Relaxed point defects in Rb2CaSiO4 (Pca21)

Each is one defect in a periodic cell, named by the atoms that it adds and removes. Nearby atoms may have rearranged, and its site needn't be the most stable one. Unless it was free, the lattice is the bulk crystal's, which may come from another functional.

One interstitial O atom (Ca8O33Rb16Si8), relaxed in r2SCAN with the lattice free:
65
Lattice="11.5973 -0.0242 -0.0256 -11.585 -5.852 -0.0368 11.6347 -0.204 -16.3525" pbc="T T T"
Si 8.827 -3.181 -16.279
Rb 17.205 -0.233 -16.327
O 15.907 -3.467 -15.666
O 13.215 -3.237 -15.445
O 8.676 -3.487 -14.679
Ca 6.311 -3.101 -14.593
Ca 11.178 -3.146 -14.449
Rb 2.907 -5.528 -14.244
Rb 20.394 -0.457 -14.215
O 17.417 -1.217 -13.648
O 11.374 -5.107 -13.475
O 6.138 -4.539 -12.916
Rb 14.904 -2.591 -12.857
O 10.916 -1.775 -12.76
Si 17.664 -0.234 -12.35
Si 11.542 -0.351 -12.229
Rb 8.84 -3.692 -11.932
O 13.134 -0.57 -11.899
O 7.467 -0.629 -11.569
O 16.434 -0.439 -11.287
O -0.822 -5.751 -10.885
Rb 5.789 -3.023 -10.513
Ca 2.967 -5.862 -10.373
O 2.973 -3.585 -10.369
Rb 11.868 -3.057 -10.392
Ca 8.856 -0.575 -9.852
O 3.573 -3.816 -9.025
O 8.393 -4.539 -8.866
O 9.894 -2.262 -8.52
O 14.394 -1.25 -8.482
Rb 5.685 -5.864 -8.338
Rb 0.241 -5.943 -8.156
O 7.248 -2.169 -8.249
Si 8.569 -3.129 -8.058
Si 2.882 -2.726 -7.866
O 1.431 -3.333 -7.465
O 3.984 -2.857 -6.688
O 8.732 -3.397 -6.449
Ca -0.516 -2.952 -6.318
Ca 6.201 -3.011 -6.168
Rb 3.024 -5.549 -6.029
Rb 8.611 -0.33 -5.99
O 11.649 -1.042 -5.442
O -5.577 -5.014 -5.282
O -0.267 -4.375 -4.625
O 6.512 -1.661 -4.472
Rb 2.428 -2.556 -4.313
Si 11.374 -0.095 -4.121
Si 5.893 -0.217 -3.992
Rb -2.989 -3.52 -3.672
O 4.312 -0.404 -3.574
O 9.968 -0.552 -3.404
O 12.594 -0.317 -3.046
O -4.869 -5.545 -2.705
Rb 5.462 -3.001 -2.239
Ca -8.726 -5.656 -2.097
Rb -0.007 -2.917 -2.107
Ca 8.598 -0.457 -1.673
O 2.725 -3.528 -1.48
O -2.464 -4.352 -0.737
O 7.419 -2.228 -0.432
O 2.994 -1.103 -0.28
O -1.584 -1.891 -0.095
Rb -11.363 -5.75 -0.043
Si 2.89 -2.729 -0.041
